Relaxed structures from a DFT study of interstitial H near the interface of HfO2/SiO2 on Si0.75Ge0.25(001) strained to Si

They can include metastable forms and reference structures, such as a clean host or a free molecule. Learned potentials proposed many of the starting structures, and made any amorphous part.

A periodic cell (Ge22H5Hf33O130Si100, charge -1), relaxed in r2SCAN:
290
Lattice="10.8885 0 0 0 10.8885 0 1.0626 -0.3853 38.1647" pbc="T T T"
Si 4.13 3.979 0.082
O 8.311 8.144 0.113
Si 9.481 9.276 0.219
Si 1.667 1.842 0.312
Si 4.07 9.402 0.289
Si 2.052 7.029 0.363
Si 7.205 6.991 0.413
Si 9.129 3.571 0.49
Si 7.432 1.846 0.55
Ge 2.851 0.109 1.534
Si 0.255 8.149 1.505
Si 8.519 0.082 1.617
Ge 5.596 8.207 1.643
Ge 0.094 2.802 1.75
Si 5.585 2.914 1.671
Si 3.183 5.43 1.688
Ge 8.314 5.405 1.742
H 4.174 4.015 2.279
Si 4.318 1.399 2.959
Ge 1.543 4.272 3.015
Si 9.805 6.82 2.969
Si 1.524 9.564 2.954
Ge 7.04 9.639 2.969
Si 9.794 1.317 3.148
Si 4.342 6.842 3.128
Si 6.938 4.116 3.165
Ge 2.92 2.76 4.344
Si 5.617 0.042 4.375
Si 8.374 2.726 4.419
Si 2.911 8.238 4.36
Ge 8.403 8.18 4.354
Si 0.267 -0.017 4.464
Si 0.172 5.534 4.451
Si 5.664 5.506 4.525
Si 6.984 1.384 5.74
Si 1.563 6.88 5.746
Si 1.592 1.396 5.806
Si 4.257 4.125 5.767
Si 9.729 4.113 5.796
Si 7.044 6.856 5.841
Si 9.747 9.545 5.77
Si 4.287 9.565 5.777
Ge 8.358 0.025 7.134
Ge 5.614 2.738 7.13
Ge 2.908 5.503 7.149
Si 2.966 0.065 7.167
Si 0.212 2.752 7.167
Si 8.405 5.491 7.184
Si 5.656 8.214 7.178
Ge 11.072 8.171 7.169
Si 9.735 1.389 8.529
Si 1.549 4.128 8.547
Ge 6.99 4.137 8.543
Si 4.313 6.833 8.548
Ge 1.571 9.588 8.544
Si 4.298 1.393 8.582
Si 9.728 6.82 8.601
Si 7.011 9.559 8.564
Si 5.691 0.049 9.935
Si 11.035 0.02 9.914
Si 2.951 2.813 9.9
Si 8.361 8.202 9.945
Ge 8.353 2.717 9.951
Si 5.625 5.482 9.951
Si 11.098 5.466 9.951
Ge 2.96 8.191 9.958
Si 1.554 1.414 11.134
Si 9.701 4.129 11.284
Si 1.56 6.822 11.334
Si 6.983 6.845 11.289
Si 4.372 9.578 11.289
Si 7 1.36 11.402
Si 4.305 4.128 11.366
Si 9.694 9.56 11.358
Ge 2.956 0.121 12.511
Ge 11.055 2.675 12.549
Si 2.971 5.545 12.712
Ge 8.332 5.49 12.694
Si 11.092 8.194 12.688
Si 8.333 -0.01 12.804
Si 5.656 2.744 12.769
Ge 5.679 8.204 12.752
Ge 1.558 4.083 13.898
Si 1.644 9.608 13.881
Si 4.284 1.341 14.085
Si 9.767 1.332 14.072
Si 9.739 6.859 14.087
Si 6.983 4.115 14.162
Si 4.234 6.919 14.193
Ge 7.03 9.535 14.357
Si 2.635 2.507 15.239
Si 10.911 5.221 15.244
Si 0.541 0.185 15.305
Si 8.707 2.981 15.325
Si 3.254 8.776 15.358
Si 5.048 10.426 15.41
Si 5.838 5.764 15.453
Si 8.245 7.841 15.632
O 1.565 1.381 15.764
O 9.81 4.111 15.822
O 7.055 6.759 15.909
H 0.787 5.831 16.353
O 3.066 3.302 16.592
O 8.16 2.205 16.663
O 11.178 10.248 16.714
H 5.281 -0.033 16.821
O 2.463 8.645 16.83
O 5.12 5.397 16.876
O 8.892 8.077 17.135
Si 1.265 9.361 17.68
Si 2.587 3.379 18.13
O 6.458 3.531 18.089
Si 7.851 2.708 18.166
O 1.06 3.969 18.242
O 10.025 5.907 18.179
Si 5.305 4.648 18.284
Si 9.779 7.498 18.368
O 11.211 8.251 18.392
O 9.216 3.461 18.666
O 2.678 1.904 18.763
O 3.815 4.224 18.806
Si 10.494 4.482 18.814
O 1.954 10.261 18.839
O 7.464 1.475 19.116
O 5.939 5.578 19.454
Si 2.057 0.749 19.686
O 8.995 7.736 19.801
O 11.441 1.264 20.053
O 6.659 10.056 20.144
Si 7.525 0.532 20.412
O 10.722 4.72 20.389
O 9.118 0.236 20.619
O 2.916 0.554 21.038
Si 6.38 5.176 20.963
Si 10.383 1.016 21.223
O 7.823 4.514 21.235
Si 9.186 7.978 21.394
Hf 5.99 8.782 21.471
O 5.276 4.142 21.591
O 6.379 6.645 21.675
O 7.057 1.204 21.798
O 3.241 5.738 21.822
O 10.356 8.937 21.763
Hf 9.708 4.447 21.992
O 4.139 8.209 22.038
O 10.024 2.4 22.067
O 9.31 6.564 22.242
O 7.846 8.558 22.223
O 2.843 3.122 22.323
Si 3.88 4.346 22.348
O 1.54 7.677 22.314
O 11.044 0.264 22.5
Si 3.004 7.165 22.531
O 5.383 10.257 22.734
Hf 3.137 1.011 22.946
O 11.285 4.797 23.306
Hf 0.686 9.214 23.293
O 2.579 9.932 23.448
Hf 7.573 6.618 23.499
Hf 6.57 0.83 23.688
O 4.892 1.936 23.737
O 1.584 1.794 23.895
O 3.832 4.58 24.006
O 6.462 4.988 23.974
Hf 10.428 1.517 24.124
O 8.852 4.844 24.111
O 8.401 1.956 24.161
O 3.339 7.187 24.205
O 5.871 7.595 24.204
Hf 1.838 3.808 24.332
Hf 4.43 9.175 24.289
O 11.456 7.805 24.825
Hf 10.422 6.011 24.898
O 8.726 7.431 24.949
O 10.63 10.576 24.892
O 6.218 10.125 25.044
Hf 5.032 5.899 25.144
O 3.711 0.309 25.214
Hf 7.493 3.583 25.169
O 10.992 3.054 25.415
O 1.374 5.458 25.627
O 6.571 1.649 25.696
Hf 4.532 2.172 25.873
O 2.71 2.987 26.053
O 5.578 3.985 26.081
Hf 2.152 7.292 26.175
O 3.711 8.75 26.192
O 6.696 6.245 26.477
O 3.754 5.999 26.668
O 8.598 9.742 26.679
O 9.783 5.97 26.77
Hf 8.293 7.56 26.947
Hf 6.814 10.613 26.911
O 1.451 0.75 27
O 1.276 9.094 27.03
Hf 10.517 10.395 26.952
O 7.99 3.734 27.056
Hf 3.011 10.446 27.073
O 9.916 1.427 27.18
Hf 0.931 2.689 27.317
O 4.687 0.861 27.5
O 6.489 8.789 27.713
Hf 6.505 4.891 28.051
O 1.948 6.885 28.232
O 9.965 7.917 28.183
O 7.263 1.108 28.334
O 10.381 3.888 28.352
Hf 8.872 2.469 28.534
O 2.232 3.769 28.469
O 4.897 3.649 28.602
Hf 3.376 5.446 28.662
O 8.012 6.155 28.706
Hf 9.945 5.824 28.92
O 5.222 6.364 29.008
O 2.758 9.706 29.036
O 10.609 10.307 29.027
Hf 0.822 8.481 29.145
Hf 5.587 1.852 29.339
O 0.903 1.841 29.49
O 7.299 3.45 29.547
Hf 5.768 8.304 29.554
O 5.411 10.463 29.806
O 3.712 1.483 30.026
Hf 2.335 2.942 30.349
O 11.067 6.896 30.267
O 9.265 1.85 30.424
O 2.885 5.084 30.537
O 7.386 8.196 30.529
Hf 10.884 0.457 30.746
Hf 3.615 10.343 30.685
O 9.534 4.637 30.881
O 4.404 8.45 31.043
O 0.88 9.323 31.047
O 5.848 2.45 31.348
Hf 7.92 3.207 31.555
O 1.92 0.816 31.739
O 1.04 3.645 31.812
Si 10.564 4.469 32.11
Si 7.707 8.369 32.106
O 3.488 3.334 32.192
O 7.059 4.897 32.205
Hf 11.159 7.831 32.32
O 9.87 0.07 32.436
O 2.389 7.166 32.416
O 9.165 7.795 32.359
O 7.462 9.91 32.5
Si 4.814 2.535 32.609
Hf 2.509 5.14 32.639
O 7.788 1.663 32.771
O 11.229 5.772 32.78
O 3.168 9.784 32.845
O 6.485 7.551 32.897
O 4.236 1.044 32.952
Si 8.402 0.215 33.102
Si 2.713 0.424 33.133
O 4.713 5.901 33.092
Hf 4.043 7.911 33.13
O 9.722 3.558 33.196
Si 6.366 5.897 33.239
O 5.451 3.254 33.91
O 11.193 8.692 34.093
O 1.897 0.737 34.45
O 2.442 5.171 34.593
O 7.19 5.809 34.64
O 8.271 0.047 34.723
Si 9.955 3.406 34.87
O 3.419 7.571 34.977
O 11.487 2.853 35.17
O 3.472 2.507 35.365
O 8.753 2.489 35.393
Si 5.101 2.755 35.441
O 9.631 4.893 35.396
O 9.261 7.444 35.385
Si 10.758 8.112 35.537
O 6.158 1.507 35.595
Si 1.945 1.941 35.558
Si 8.484 6.039 35.617
Si 2.447 6.414 35.639
Si 7.775 1.222 35.728
O 11.822 6.944 35.875
O 5.449 3.818 36.596
O 10.823 9.191 36.772
O 1.893 1.3 37.036
O 2.86 5.855 37.102
O 7.872 5.975 37.113
O 8.053 0.817 37.247
H 5.783 9.572 37.236
H 10.675 3.635 37.331
O 4.029 7.905 37.986
O 3.969 2.464 38.157

A periodic cell (Ge22H5Hf33O130Si100, charge -1), relaxed in r2SCAN:
290
Lattice="10.8885 0 0 0 10.8885 0 1.0626 -0.3853 38.1647" pbc="T T T"
O 3.031 2.927 -0.003
O 8.342 8.132 0.141
Si 9.514 9.261 0.242
Si 1.792 1.92 0.287
Si 4.093 9.375 0.328
Si 2.05 6.994 0.372
Si 7.225 6.974 0.389
Si 9.158 3.56 0.534
Si 4.285 4.008 0.486
Si 7.476 1.826 0.583
Ge 2.885 0.122 1.539
Si 0.279 8.122 1.546
Si 8.536 0.051 1.66
Ge 0.154 2.778 1.745
Ge 5.619 8.163 1.663
Si 5.7 2.754 1.847
Ge 8.309 5.391 1.759
Si 3.083 5.475 1.827
Si 9.812 6.791 3.004
Si 1.557 9.565 2.974
Ge 7.041 9.609 3.005
Si 4.32 1.337 3.062
Ge 1.528 4.229 3.111
Si 9.826 1.316 3.164
Si 6.976 4.112 3.242
Si 4.352 6.845 3.193
Ge 2.935 2.737 4.419
Ge 8.416 8.163 4.392
Si 2.937 8.254 4.416
Si 0.284 -0.028 4.49
Si 5.633 -0.002 4.454
Si 8.42 2.726 4.475
Si 0.17 5.516 4.519
Si 5.674 5.498 4.58
Si 7.014 1.371 5.775
Si 4.276 4.113 5.825
Si 1.582 6.875 5.78
Si 9.766 9.532 5.8
Si 1.602 1.37 5.86
Si 9.748 4.1 5.875
Si 7.062 6.844 5.89
Si 4.305 9.544 5.861
Ge 8.381 0.01 7.171
Si 2.981 0.053 7.227
Si 0.235 2.735 7.225
Ge 5.639 2.721 7.17
Ge 2.921 5.496 7.192
Si 8.413 5.478 7.24
Ge 0.2 8.161 7.204
Si 5.675 8.189 7.24
Si 4.316 1.387 8.626
Si 9.75 1.373 8.575
Si 1.569 4.118 8.593
Ge 6.999 4.123 8.592
Si 4.327 6.814 8.599
Si 9.743 6.812 8.64
Si 7.031 9.548 8.605
Ge 1.58 9.573 8.59
Si 2.972 2.806 9.943
Si 5.707 0.038 9.971
Si 11.048 0.005 9.959
Ge 8.366 2.703 9.99
Si 5.635 5.464 10
Si 11.111 5.456 9.988
Ge 2.972 8.178 9.998
Si 8.378 8.193 9.984
Si 1.57 1.404 11.167
Si 9.713 4.119 11.316
Si 6.997 6.836 11.322
Si 4.385 9.569 11.32
Si 7.011 1.348 11.439
Si 4.319 4.114 11.414
Si 1.572 6.81 11.37
Si 9.706 9.548 11.399
Ge 2.972 0.112 12.544
Ge 11.066 2.664 12.576
Si 2.98 5.534 12.747
Ge 8.345 5.48 12.723
Si 11.104 8.181 12.723
Si 8.343 -0.021 12.839
Si 5.67 2.729 12.808
Ge 5.69 8.196 12.78
Ge 1.564 4.072 13.925
Si 1.657 9.599 13.908
Si 4.296 1.329 14.122
Si 9.777 1.324 14.097
Si 9.749 6.848 14.117
Si 6.995 4.109 14.19
Si 4.243 6.914 14.216
Ge 7.035 9.527 14.386
Si 0.549 0.174 15.328
Si 2.64 2.496 15.263
Si 8.718 2.974 15.347
Si 10.923 5.212 15.274
Si 3.262 8.765 15.386
Si 5.056 10.414 15.448
Si 5.843 5.757 15.472
Si 8.247 7.833 15.65
O 1.573 1.369 15.79
O 9.823 4.1 15.849
O 7.061 6.748 15.934
H 0.805 5.822 16.378
O 3.066 3.303 16.608
O 8.159 2.196 16.675
O 11.178 10.23 16.728
H 5.294 -0.047 16.858
O 5.104 5.393 16.883
O 2.465 8.626 16.852
O 8.895 8.083 17.146
Si 1.264 9.344 17.697
Si 2.58 3.376 18.145
O 6.45 3.531 18.084
Si 7.841 2.704 18.175
O 10.011 5.898 18.175
O 1.051 3.962 18.251
Si 5.295 4.644 18.291
Si 9.774 7.489 18.377
O 11.21 8.234 18.408
O 9.206 3.454 18.678
O 2.672 1.897 18.767
O 3.808 4.221 18.821
Si 10.484 4.478 18.82
O 1.952 10.252 18.847
O 7.44 1.469 19.113
O 5.934 5.579 19.451
Si 2.047 0.744 19.689
O 8.98 7.729 19.8
O 11.43 1.26 20.047
O 6.646 10.047 20.136
Si 7.511 0.523 20.405
O 10.713 4.729 20.39
O 9.105 0.237 20.606
O 2.906 0.548 21.037
Si 6.368 5.177 20.962
Si 10.368 1.018 21.215
O 7.809 4.512 21.228
Si 9.169 7.98 21.392
Hf 5.971 8.779 21.468
O 5.259 4.143 21.579
O 6.368 6.648 21.667
O 7.043 1.197 21.788
O 3.221 5.738 21.808
O 10.34 8.941 21.751
Hf 9.692 4.449 21.989
O 4.115 8.207 22.012
O 10.01 2.403 22.056
O 9.294 6.566 22.236
O 7.831 8.563 22.219
O 2.824 3.121 22.308
Si 3.861 4.345 22.332
O 1.517 7.672 22.306
O 11.025 0.265 22.493
Si 2.984 7.166 22.516
O 5.359 10.258 22.723
Hf 3.117 1.009 22.944
O 11.271 4.809 23.293
Hf 0.666 9.214 23.287
O 2.558 9.927 23.435
Hf 7.56 6.627 23.494
Hf 6.553 0.827 23.676
O 4.875 1.938 23.714
O 1.563 1.798 23.884
O 6.445 4.995 23.949
O 3.815 4.58 23.99
Hf 10.41 1.516 24.119
O 8.385 1.953 24.143
O 8.838 4.849 24.1
O 3.325 7.191 24.19
O 5.852 7.605 24.183
Hf 1.819 3.814 24.315
Hf 4.406 9.179 24.279
O 11.444 7.809 24.821
Hf 10.41 6.014 24.89
O 8.721 7.441 24.935
O 10.618 10.574 24.881
O 6.199 10.124 25.03
Hf 7.472 3.585 25.141
Hf 5.013 5.904 25.122
O 3.686 0.312 25.19
O 10.973 3.069 25.395
O 1.363 5.462 25.617
O 6.55 1.652 25.672
Hf 4.511 2.18 25.836
O 2.691 2.992 26.036
O 5.561 3.99 26.05
Hf 2.137 7.296 26.172
O 3.694 8.758 26.184
O 6.687 6.254 26.444
O 3.746 6.009 26.653
O 8.586 9.749 26.657
O 9.773 5.979 26.761
Hf 8.283 7.569 26.932
Hf 10.502 10.402 26.943
Hf 6.798 10.606 26.892
O 1.435 0.76 26.986
O 7.979 3.748 27.019
O 1.26 9.103 27.024
O 9.9 1.439 27.142
Hf 2.987 10.449 27.072
Hf 0.91 2.701 27.294
O 4.669 0.864 27.461
O 6.491 8.781 27.698
Hf 6.492 4.908 28.021
O 1.937 6.896 28.225
O 9.95 7.927 28.172
O 7.251 1.117 28.292
O 10.36 3.9 28.334
O 2.204 3.784 28.447
Hf 8.856 2.48 28.501
O 4.873 3.67 28.554
Hf 3.367 5.454 28.65
O 7.992 6.18 28.688
Hf 9.926 5.834 28.911
O 5.215 6.374 28.995
O 2.724 9.726 29.043
O 10.579 10.318 29.012
Hf 11.685 8.492 29.144
Hf 5.556 1.859 29.248
O 0.855 1.848 29.471
O 7.29 3.484 29.489
Hf 5.786 8.307 29.549
O 5.4 10.457 29.745
O 3.68 1.486 29.966
Hf 2.298 2.94 30.314
O 11.05 6.899 30.259
O 9.224 1.858 30.395
O 2.883 5.082 30.521
O 7.407 8.253 30.533
Hf 10.835 0.466 30.743
Hf 3.632 10.358 30.674
O 9.521 4.642 30.874
O 4.42 8.471 31.036
O 11.693 9.328 31.045
O 5.843 2.397 31.222
Hf 7.886 3.232 31.504
O 1.86 0.809 31.715
O 1.028 3.657 31.791
O 3.462 3.289 32.136
Si 10.555 4.48 32.101
O 7.037 4.927 32.14
Si 7.704 8.412 32.118
Hf 11.154 7.838 32.331
O 2.397 7.149 32.398
O 9.161 7.835 32.389
O 9.839 0.126 32.468
Si 4.786 2.446 32.455
O 7.447 9.945 32.538
Hf 2.515 5.127 32.621
O 7.767 1.719 32.743
O 4.208 0.944 32.763
O 11.227 5.782 32.767
O 3.085 9.74 32.83
O 6.464 7.581 32.872
Si 8.363 0.28 33.123
Si 2.664 0.391 33.09
O 4.73 5.897 33.083
Hf 4.046 7.902 33.115
O 9.739 3.581 33.209
Si 6.388 5.919 33.212
O 5.511 3.118 33.694
O 11.249 8.723 34.099
O 1.949 0.775 34.442
O 7.34 5.872 34.531
O 2.437 5.189 34.574
O 8.154 0.172 34.746
Si 10.02 3.458 34.87
O 3.466 7.567 34.98
O 11.549 2.898 35.163
O 3.524 2.586 35.275
Si 5.123 2.982 35.273
O 8.838 2.55 35.446
O 9.726 4.949 35.4
O 9.328 7.5 35.397
Si 2.022 2.006 35.525
Si 10.826 8.15 35.549
Si 8.562 6.085 35.581
Si 2.493 6.412 35.639
Si 7.769 1.367 35.779
O 6.198 1.837 35.756
O 5.363 4.45 35.842
O 11.885 6.985 35.9
H 5.608 4.479 36.831
O 10.872 9.21 36.808
O 2.015 1.385 37.015
O 2.879 5.838 37.11
O 7.913 6.012 37.065
O 8.061 0.865 37.274
H 5.798 9.521 37.26
H 10.657 3.604 37.354
O 4.042 7.874 38.058

A periodic cell (Ge22H5Hf33O130Si100, net moment 1 μB), relaxed in r2SCAN:
290
Lattice="10.8885 0 0 0 10.8885 0 1.0626 -0.3853 38.1647" pbc="T T T"
Si 4.253 3.937 0.016
O 2.805 3.152 0.088
O 8.234 8.205 0.12
H 4.315 5.407 0.195
Si 9.432 9.306 0.192
Si 1.677 1.981 0.33
Si 1.947 7.075 0.349
Si 4.024 9.434 0.291
Si 7.164 7.015 0.392
Si 7.453 1.85 0.492
Si 9.106 3.622 0.486
Ge 2.832 0.192 1.51
Si 0.191 8.195 1.518
Si 8.473 0.1 1.639
Si 5.636 2.85 1.631
Ge 5.539 8.216 1.636
Ge 8.279 5.451 1.74
Ge 10.929 2.822 1.766
Si 2.839 5.669 1.963
Si 1.488 9.636 2.941
Si 4.266 1.459 2.964
Si 9.76 6.855 2.995
Ge 6.968 9.664 2.975
Ge 1.412 4.244 3.148
Si 6.877 4.177 3.145
Si 9.727 1.358 3.17
Si 4.288 6.936 3.207
Si 5.574 0.109 4.39
Ge 2.886 2.791 4.406
Si 8.306 2.788 4.434
Ge 8.348 8.224 4.372
Si 2.861 8.342 4.412
Si 0.218 0.027 4.475
Si 5.611 5.547 4.545
Si 10.981 5.59 4.534
Si 1.538 1.426 5.841
Si 6.94 1.436 5.763
Si 4.216 4.176 5.811
Si 9.647 4.162 5.847
Si 1.522 6.945 5.777
Si 9.703 9.586 5.784
Si 4.238 9.654 5.819
Si 6.994 6.899 5.862
Ge 8.318 0.071 7.149
Si 2.916 0.124 7.219
Ge 5.572 2.782 7.163
Si 11.047 2.799 7.189
Si 8.338 5.541 7.229
Ge 2.861 5.56 7.178
Ge 11.022 8.222 7.199
Si 5.606 8.269 7.192
Si 4.253 1.448 8.62
Si 9.692 1.431 8.553
Si 1.501 4.176 8.566
Ge 6.938 4.18 8.584
Si 4.271 6.886 8.571
Si 9.68 6.866 8.628
Ge 1.524 9.631 8.579
Si 6.97 9.604 8.58
Si 10.99 0.065 9.941
Si 2.906 2.868 9.927
Si 5.65 0.091 9.956
Ge 8.313 2.758 9.976
Si 5.576 5.532 9.98
Si 11.053 5.51 9.973
Ge 2.917 8.233 9.985
Si 8.316 8.249 9.967
Si 1.514 1.459 11.152
Si 9.663 4.169 11.307
Si 6.944 6.889 11.311
Si 4.336 9.617 11.31
Si 6.96 1.397 11.424
Si 4.261 4.175 11.393
Si 1.519 6.861 11.355
Si 9.651 9.602 11.381
Ge 2.918 0.161 12.523
Ge 11.019 2.714 12.569
Ge 8.293 5.528 12.713
Si 2.929 5.586 12.737
Si 11.052 8.234 12.706
Si 8.293 0.029 12.828
Si 5.617 2.783 12.786
Ge 5.645 8.244 12.776
Ge 1.523 4.118 13.919
Si 1.612 9.644 13.891
Si 4.25 1.372 14.095
Si 9.738 1.364 14.087
Si 9.705 6.895 14.101
Si 6.95 4.147 14.179
Si 4.203 6.952 14.21
Ge 6.998 9.572 14.384
Si 0.512 0.215 15.324
Si 2.605 2.538 15.252
Si 8.677 3.01 15.338
Si 10.878 5.258 15.261
Si 3.222 8.805 15.366
Si 5.012 10.462 15.428
Si 5.805 5.792 15.472
Si 8.216 7.871 15.652
O 1.532 1.415 15.773
O 9.774 4.147 15.827
O 7.021 6.794 15.911
H 0.759 5.872 16.363
O 3.057 3.331 16.595
O 8.14 2.219 16.666
O 11.151 10.27 16.723
H 5.239 0.009 16.837
O 2.426 8.655 16.825
O 5.098 5.419 16.893
O 8.868 8.089 17.149
Si 1.238 9.376 17.687
Si 2.579 3.393 18.137
O 6.446 3.544 18.084
Si 7.837 2.718 18.175
O 1.049 3.977 18.234
O 10.012 5.913 18.178
Si 5.294 4.66 18.297
Si 9.76 7.502 18.379
O 11.186 8.265 18.397
O 9.208 3.467 18.663
O 2.681 1.911 18.75
O 3.805 4.236 18.817
Si 10.485 4.489 18.816
O 1.948 10.271 18.832
O 7.449 1.483 19.119
O 5.94 5.585 19.462
Si 2.065 0.758 19.681
O 8.977 7.727 19.81
O 0.566 1.279 20.051
O 6.676 10.044 20.134
Si 7.537 0.523 20.402
O 10.725 4.723 20.387
O 9.134 0.234 20.588
O 2.934 0.549 21.022
Si 6.395 5.167 20.965
Si 10.393 1.01 21.212
O 7.838 4.503 21.224
Si 9.191 7.966 21.403
Hf 6.01 8.769 21.462
O 5.296 4.126 21.587
O 6.399 6.633 21.683
O 7.081 1.184 21.796
O 3.261 5.719 21.817
O 10.371 8.92 21.75
Hf 9.718 4.434 21.992
O 4.165 8.189 22.05
O 10.033 2.388 22.064
O 9.32 6.552 22.247
O 7.856 8.553 22.234
O 2.863 3.104 22.317
Si 3.9 4.327 22.343
O 1.561 7.661 22.3
O 11.051 0.247 22.485
Si 3.023 7.144 22.527
O 5.396 10.242 22.724
Hf 3.16 0.99 22.934
O 11.303 4.778 23.299
Hf 0.704 9.195 23.28
O 2.595 9.916 23.437
Hf 7.586 6.6 23.506
Hf 6.591 0.807 23.682
O 4.912 1.915 23.732
O 1.604 1.769 23.883
O 3.852 4.558 24.002
O 6.481 4.962 23.975
Hf 10.447 1.496 24.112
O 8.87 4.821 24.108
O 8.421 1.934 24.16
O 3.353 7.162 24.202
O 5.887 7.567 24.218
Hf 1.857 3.785 24.32
Hf 4.45 9.15 24.278
O 11.477 7.782 24.813
Hf 10.443 5.987 24.89
O 10.652 10.553 24.878
O 8.748 7.407 24.952
O 6.247 10.095 25.03
Hf 5.051 5.87 25.146
O 3.739 0.278 25.207
Hf 7.514 3.558 25.166
O 11.014 3.03 25.407
O 1.395 5.432 25.62
O 6.591 1.62 25.692
Hf 4.553 2.146 25.861
O 2.731 2.961 26.044
O 5.599 3.956 26.086
Hf 2.174 7.265 26.16
O 3.736 8.721 26.183
O 6.721 6.21 26.481
O 3.775 5.971 26.668
O 8.629 9.708 26.674
O 9.805 5.936 26.765
Hf 8.318 7.526 26.947
Hf 10.547 10.366 26.931
Hf 6.846 10.579 26.893
O 1.478 0.721 26.99
O 1.301 9.063 27.019
O 8.012 3.7 27.056
Hf 3.04 10.418 27.061
O 9.945 1.396 27.17
Hf 0.96 2.663 27.301
O 4.706 0.839 27.497
O 6.516 8.759 27.707
Hf 6.531 4.858 28.055
O 1.967 6.852 28.224
O 9.989 7.876 28.184
O 7.291 1.067 28.325
O 10.409 3.852 28.347
Hf 8.897 2.435 28.519
O 2.259 3.745 28.462
O 4.921 3.621 28.618
Hf 3.4 5.424 28.656
O 8.04 6.113 28.712
Hf 9.973 5.788 28.91
O 5.245 6.339 29.008
O 2.793 9.667 29.021
O 10.645 10.268 29.011
Hf 0.853 8.443 29.126
Hf 5.613 1.809 29.32
O 0.945 1.811 29.482
O 7.329 3.406 29.547
Hf 5.795 8.279 29.545
O 5.426 10.423 29.799
O 3.741 1.446 30.036
Hf 2.373 2.916 30.335
O 11.094 6.863 30.267
O 9.302 1.807 30.414
O 2.906 5.06 30.539
O 7.418 8.167 30.517
Hf 10.927 0.419 30.713
Hf 3.628 10.302 30.678
O 9.57 4.589 30.884
O 0.945 9.28 31.028
O 4.436 8.418 31.054
O 5.904 2.365 31.338
Hf 7.964 3.145 31.545
O 1.945 0.772 31.746
O 1.086 3.604 31.819
Si 10.608 4.431 32.104
Si 7.741 8.32 32.093
O 3.545 3.304 32.178
O 7.088 4.832 32.205
Hf 11.193 7.792 32.291
O 9.923 -0.02 32.391
O 2.425 7.126 32.423
O 9.198 7.746 32.353
O 7.493 9.855 32.513
Si 4.855 2.473 32.575
Hf 2.554 5.102 32.634
O 7.866 1.601 32.783
O 11.269 5.735 32.778
O 6.517 7.494 32.879
O 3.186 9.737 32.866
O 4.256 0.999 32.951
Si 8.474 0.143 33.077
Si 2.733 0.378 33.134
O 4.741 5.852 33.096
Hf 4.08 7.875 33.118
O 9.769 3.522 33.199
Si 6.395 5.844 33.223
O 5.52 3.164 33.882
O 11.225 8.65 34.082
O 1.935 0.711 34.466
O 2.468 5.133 34.607
O 7.212 5.764 34.635
O 8.433 -0.043 34.708
Si 9.993 3.368 34.859
O 3.463 7.535 34.986
O 11.537 2.84 35.176
O 6.229 1.286 35.449
O 3.564 2.426 35.384
O 8.806 2.425 35.389
Si 5.205 2.564 35.367
O 9.643 4.841 35.415
O 9.292 7.398 35.387
Si 2 1.933 35.547
Si 10.782 8.083 35.52
Si 8.504 5.999 35.605
Si 2.477 6.389 35.629
Si 7.856 1.124 35.666
O 11.86 6.938 35.904
O 5.686 3.503 36.576
O 10.812 9.178 36.756
O 1.935 1.368 37.06
O 2.883 5.845 37.118
O 7.876 5.964 37.104
O 8.065 0.783 37.224
H 5.723 9.563 37.215
H 10.677 3.662 37.333
O 3.959 7.937 38.047
